Relaxed point defects in HgBeSe2 (I-42d)

Each is one defect in a periodic cell, named by the atoms that it adds and removes. Nearby atoms may have rearranged, and its site needn't be the most stable one. Unless it was free, the lattice is the bulk crystal's, which may come from another functional.

Li in place of one Be atom (Be11Hg12LiSe24, charge +1), relaxed in r2SCAN:
48
Lattice="2.8716 -8.6148 -5.4243 2.8716 8.6148 -5.4243 8.6148 -2.8716 5.4243" pbc="T T T"
Hg 5.811 -2.846 -8.158
Se 4.807 0.757 -7.092
Se 4.34 -4.635 -6.86
Se 6.752 -0.699 -6.948
Be 5.796 -5.72 -5.575
Hg 2.937 -2.88 -5.352
Hg 8.676 2.872 -5.358
Be 5.743 5.714 -5.439
Hg 8.828 -3.111 -4.993
Li 4.637 0.905 -4.597
Se 4.675 -7.096 -4.246
Se 12.589 -4.409 -4.21
Se 6.799 -4.353 -4.054
Se 4.725 4.262 -4.059
Se 4.708 -1.514 -4.039
Se 10.51 -1.408 -4.013
Se 6.93 1.502 -4.003
Hg 2.95 -5.6 -2.856
Be 5.594 -8.505 -2.835
Be 11.636 -3.018 -2.826
Hg 8.656 -5.823 -2.654
Be 5.705 -2.906 -2.671
Hg 8.502 -0.102 -2.707
Be 5.873 2.858 -2.665
Hg 2.944 -0.24 -2.563
Se 10.002 1.774 -1.473
Se 10.072 -9.653 -1.424
Se 7.112 -7.578 -1.387
Se 10.152 -3.972 -1.406
Se 4.363 1.767 -1.413
Se 7.212 4.027 -1.36
Se 4.326 -3.983 -1.311
Se 1.377 -1.873 -1.304
Se 7.176 -1.862 -1.315
Be 8.606 -8.627 -0.085
Be 8.708 -2.897 -0.063
Be 8.596 2.831 -0.105
Hg 11.447 -11.447 -0.037
Hg 5.714 -0.052 0.049
Hg 11.248 0.326 0.255
Se 9.666 -7.185 1.298
Se 7.611 -4.277 1.335
Se 7.558 1.404 1.291
Se 9.812 -1.517 1.367
Se 3.856 -1.444 1.386
Be 8.665 -0.006 2.648
Be 8.623 -5.754 2.668
Hg 5.78 -2.828 2.652

Li in place of one Be atom (Be11Hg12LiSe24, charge +3), loosely relaxed in r2SCAN:
48
Lattice="2.8716 -8.6148 -5.4243 2.8716 8.6148 -5.4243 8.6148 -2.8716 5.4243" pbc="T T T"
Hg 5.612 -2.897 -8.086
Se 4.505 0.833 -6.884
Se 4.306 -4.772 -6.827
Se 5.919 -0.933 -6.136
Be 5.794 -5.8 -5.544
Hg 8.892 -3.148 -5.044
Se 4.733 -7.234 -4.17
Se 12.596 -4.362 -4.161
Se 4.631 -1.551 -4.183
Li 4.457 1.142 -4.25
Se 6.841 -4.392 -4.14
Se 6.889 1.617 -4.09
Se 10.467 -1.411 -4.019
Se 4.723 4.451 -3.985
Be 6.217 -8.381 -3.098
Be 11.537 -2.991 -2.797
Be 5.831 -2.935 -2.811
Hg 8.5 0.035 -2.808
Hg 8.66 -5.84 -2.683
Hg 3.049 -5.744 -2.748
Be 5.891 2.964 -2.707
Hg 2.593 0.132 -2.373
Se 7.272 -1.876 -1.485
Se 10.034 1.808 -1.496
Se 10.12 -9.707 -1.422
Se 10.147 -4.049 -1.413
Se 4.347 -3.904 -1.431
Se 1.426 -1.878 -1.378
Se 4.418 1.755 -1.431
Se 7.275 4.008 -1.373
Se 7.156 -7.595 -1.331
Be 8.655 -8.708 -0.08
Be 8.728 -2.92 -0.141
Be 2.929 -2.843 -0.061
Hg 5.906 -0.108 -0.086
Be 8.649 2.835 -0.092
Hg 11.37 -5.965 -0.022
Hg 5.796 -5.626 0.02
Hg 11.458 5.711 -0.037
Hg 11.349 0.452 0.217
Se 9.798 -1.425 1.224
Se 7.679 -4.298 1.266
Se 4.07 -1.488 1.299
Se 7.571 1.416 1.276
Se 9.694 -7.345 1.4
Be 8.646 -5.781 2.61
Be 8.638 -0.034 2.598
Hg 5.901 -2.909 2.677

Li in place of one Be atom (Be11Hg12LiSe24, charge +2, atomic moments summing to 0.7 μB), relaxed in r2SCAN:
48
Lattice="2.8716 -8.6148 -5.4243 2.8716 8.6148 -5.4243 8.6148 -2.8716 5.4243" pbc="T T T"
Hg 5.74 -2.884 -8.214
Se 4.763 0.774 -7.087
Se 6.717 -0.704 -7.023
Se 4.315 -4.635 -6.854
Be 5.761 -5.684 -5.529
Hg 8.734 2.822 -5.329
Hg 8.807 -3.117 -4.974
Li 5.582 0.002 -4.897
Se 4.647 -7.075 -4.232
Se 12.579 -4.379 -4.226
Se 4.714 4.311 -4.062
Se 6.777 -4.326 -4.029
Se 10.487 -1.413 -3.999
Se 6.973 1.584 -3.864
Se 4.414 -1.722 -3.799
Be 5.604 -8.477 -2.851
Hg 2.911 -5.593 -2.849
Be 11.625 -3.007 -2.823
Hg 8.629 -5.82 -2.664
Be 5.695 -2.981 -2.576
Hg 8.585 -0.082 -2.639
Hg 2.888 0.054 -2.595
Be 5.814 2.939 -2.629
Se 10.061 -9.651 -1.407
Se 7.105 -7.594 -1.386
Se 10.125 -3.954 -1.411
Se 1.419 -1.837 -1.374
Se 10.061 1.796 -1.426
Se 7.154 -1.84 -1.317
Se 4.367 1.83 -1.344
Se 7.198 4.064 -1.341
Se 4.311 -4.063 -1.226
Be 8.588 -8.646 -0.074
Hg 11.425 -5.82 -0.056
Be 8.676 -2.895 -0.065
Be 8.593 2.851 -0.108
Be 2.872 -2.864 -0.026
Hg 5.714 -0.041 0.072
Hg 11.314 0.259 0.291
Se 9.62 -7.207 1.311
Se 7.588 -4.246 1.346
Se 7.539 1.44 1.292
Se 9.731 -1.467 1.35
Se 3.849 -1.417 1.376
Be 8.625 -5.728 2.652
Hg 5.753 -2.794 2.668
Be 8.611 0.023 2.652
Hg 8.605 -2.853 5.349

Li in place of one Be atom (Be23Hg24LiSe48, charge -1), relaxed in r2SCAN:
96
Lattice="-8.6148 -8.6148 -5.4243 8.6148 -8.6148 -5.4243 5.7432 -5.7432 10.8487" pbc="T T T"
Hg -0.014 -14.387 -8.119
Se 1.539 -18.35 -6.909
Se -4.319 -12.562 -6.805
Se 1.431 -12.574 -6.79
Li 0 -17.227 -5.431
Hg 2.848 -14.358 -5.361
Be -0.012 -11.517 -5.427
Be 5.74 -11.484 -5.434
Hg 2.822 -8.699 -5.42
Hg 8.603 -8.607 -5.394
Se 4.647 -18.662 -4.058
Se -1.086 -12.944 -4.072
Se 4.681 -12.911 -4.067
Se -4.612 -10.072 -4.146
Se 6.788 -10.045 -4.079
Se -6.8 -7.189 -4.083
Se 4.594 -7.18 -4.138
Se 1.044 -10.101 -4.037
Se -1.091 -7.189 -4.045
Se 1.108 -15.687 -3.942
Be -5.683 -8.673 -2.789
Be 5.674 -8.563 -2.776
Hg 2.851 -17.205 -2.718
Be 5.74 -14.345 -2.697
Hg -2.883 -11.511 -2.727
Hg 2.896 -11.496 -2.677
Hg 8.625 -11.468 -2.713
Be -0.014 -8.634 -2.701
Hg -2.896 -5.756 -2.683
Hg 2.86 -5.748 -2.719
Be 0.04 -14.295 -2.643
Se 7.062 -7.499 -1.471
Se 4.294 -21.174 -1.351
Se 7.179 -13.269 -1.363
Se -4.334 -7.551 -1.351
Se 1.432 -7.557 -1.358
Se -1.438 -3.954 -1.354
Se -1.437 -15.409 -1.341
Se 4.312 -15.411 -1.335
Se 1.434 -13.222 -1.278
Se -1.464 -9.695 -1.349
Se 4.317 -9.681 -1.348
Hg 5.72 -17.236 0.008
Be 2.869 -14.352 0.02
Be 8.608 -14.347 -0.003
Be -2.897 -8.616 0.004
Be 2.877 -8.616 0.003
Hg 0.002 -5.754 0.007
Hg 5.728 -5.76 -0.046
Be 2.868 -2.886 -0.031
Hg 5.746 -11.493 0.056
Hg -0.028 -11.443 0.055
Se 3.924 -18.673 1.341
Se 1.782 -15.798 1.348
Se 7.538 -15.797 1.346
Se 1.808 -4.319 1.335
Se -1.822 -12.917 1.373
Se 3.923 -12.922 1.377
Se 9.671 -12.915 1.358
Se 1.804 -10.033 1.381
Se -1.815 -7.176 1.36
Se 3.95 -7.185 1.364
Se 7.49 -10.157 1.466
Be 2.859 -17.241 2.688
Be 8.601 -17.244 2.704
Hg -0.014 -14.369 2.705
Hg 5.732 -14.365 2.691
Hg 11.468 -14.346 2.698
Be -2.896 -11.478 2.717
Be 2.865 -11.48 2.735
Hg -0.013 -8.598 2.72
Hg 5.76 -8.628 2.699
Be 2.876 -5.745 2.701
Be 8.546 -11.548 2.774
Se 4.313 -16.188 4.041
Se 10.044 -16.174 4.05
Se 1.425 -12.566 4.062
Se 7.138 -12.617 4.128
Se -1.445 -10.412 4.066
Se 4.293 -10.419 4.091
Se 10.028 -10.426 4.057
Se 1.434 -6.804 4.07
Se 4.305 -4.685 4.072
Hg 2.917 -14.353 5.372
Be -0.01 -11.495 5.415
Be 5.713 -11.497 5.45
Be 11.458 -11.477 5.407
Hg 2.86 -8.615 5.419
Hg 8.603 -8.625 5.393
Be 5.737 -5.745 5.432
Hg 2.856 -2.856 5.377
Se 1.064 -10.062 6.778
Se 6.801 -10.05 6.783
Se 4.657 -7.18 6.783
Be 5.732 -8.616 8.136
Se 7.158 -7.541 9.494

Li in place of one Be atom (Be23Hg24LiSe48, atomic moments summing to 0.7 μB), relaxed in r2SCAN:
96
Lattice="-8.6148 -8.6148 -5.4243 8.6148 -8.6148 -5.4243 5.7432 -5.7432 10.8487" pbc="T T T"
Hg -0.007 -14.38 -8.137
Se 1.538 -18.36 -6.91
Se -4.321 -12.562 -6.796
Se 1.428 -12.573 -6.792
Li 0.003 -17.227 -5.431
Hg 2.847 -14.349 -5.372
Be -0.019 -11.521 -5.423
Be 5.74 -11.491 -5.434
Hg 2.819 -8.703 -5.414
Hg 8.603 -8.616 -5.403
Se 4.649 -18.672 -4.057
Se -1.088 -12.947 -4.067
Se 4.676 -12.911 -4.066
Se -4.609 -10.071 -4.136
Se 6.793 -10.053 -4.076
Se -6.803 -7.195 -4.082
Se 4.593 -7.184 -4.131
Se 1.045 -10.106 -4.034
Se -1.089 -7.19 -4.038
Se 1.126 -15.683 -3.93
Be -5.679 -8.669 -2.78
Be 5.674 -8.583 -2.773
Hg 2.865 -17.229 -2.712
Be 5.736 -14.346 -2.701
Hg -2.883 -11.509 -2.717
Hg 2.892 -11.504 -2.67
Hg 8.628 -11.486 -2.721
Be -0.013 -8.637 -2.696
Hg -2.898 -5.761 -2.684
Hg 2.864 -5.751 -2.709
Be 0.031 -14.297 -2.639
Se 7.061 -7.486 -1.483
Se 7.173 -13.267 -1.356
Se 1.434 -7.559 -1.351
Se -1.438 -3.959 -1.353
Se 4.293 -21.182 -1.347
Se -1.437 -15.411 -1.331
Se 4.309 -15.415 -1.337
Se 1.43 -13.223 -1.272
Se -1.464 -9.695 -1.344
Se 4.312 -9.69 -1.343
Se -4.331 -7.546 -1.342
Hg 5.722 -17.233 0.007
Be 2.86 -14.359 0.023
Be 8.607 -14.35 -0.001
Be -2.895 -8.615 0.012
Be 2.877 -8.617 0.013
Hg -0.003 -5.761 -0.003
Hg 5.723 -5.757 -0.044
Be 2.868 -2.885 -0.015
Hg 5.742 -11.491 0.06
Hg -0.027 -11.436 0.059
Se 3.924 -18.67 1.343
Se 7.534 -15.795 1.348
Se 1.807 -4.33 1.34
Se 1.775 -15.799 1.354
Se -1.814 -12.916 1.382
Se 3.923 -12.926 1.378
Se 9.674 -12.917 1.359
Se 1.803 -10.034 1.387
Se -1.809 -7.177 1.367
Se 3.955 -7.186 1.372
Se 7.482 -10.154 1.473
Be 2.853 -17.24 2.693
Be 8.603 -17.24 2.706
Hg -0.014 -14.365 2.722
Hg 5.729 -14.366 2.696
Hg 11.47 -14.35 2.694
Be -2.893 -11.484 2.727
Be 2.862 -11.483 2.737
Hg -0.01 -8.599 2.723
Hg 5.753 -8.628 2.723
Be 2.878 -5.747 2.712
Be 8.55 -11.555 2.772
Se 4.309 -16.189 4.046
Se 10.046 -16.169 4.054
Se 1.426 -12.569 4.075
Se 7.14 -12.622 4.13
Se -1.444 -10.408 4.074
Se 4.293 -10.424 4.097
Se 10.025 -10.423 4.065
Se 1.435 -6.807 4.076
Se 4.312 -4.691 4.08
Hg 2.922 -14.351 5.381
Be -0.006 -11.487 5.426
Be 11.464 -11.49 5.411
Hg 2.862 -8.614 5.424
Hg 8.598 -8.627 5.406
Be 5.739 -5.744 5.448
Hg 2.861 -2.866 5.368
Be 5.718 -11.499 5.456
Se 1.071 -10.059 6.786
Se 6.805 -10.056 6.791
Se 4.661 -7.185 6.791
Be 5.734 -8.62 8.143
Se 7.165 -7.547 9.502
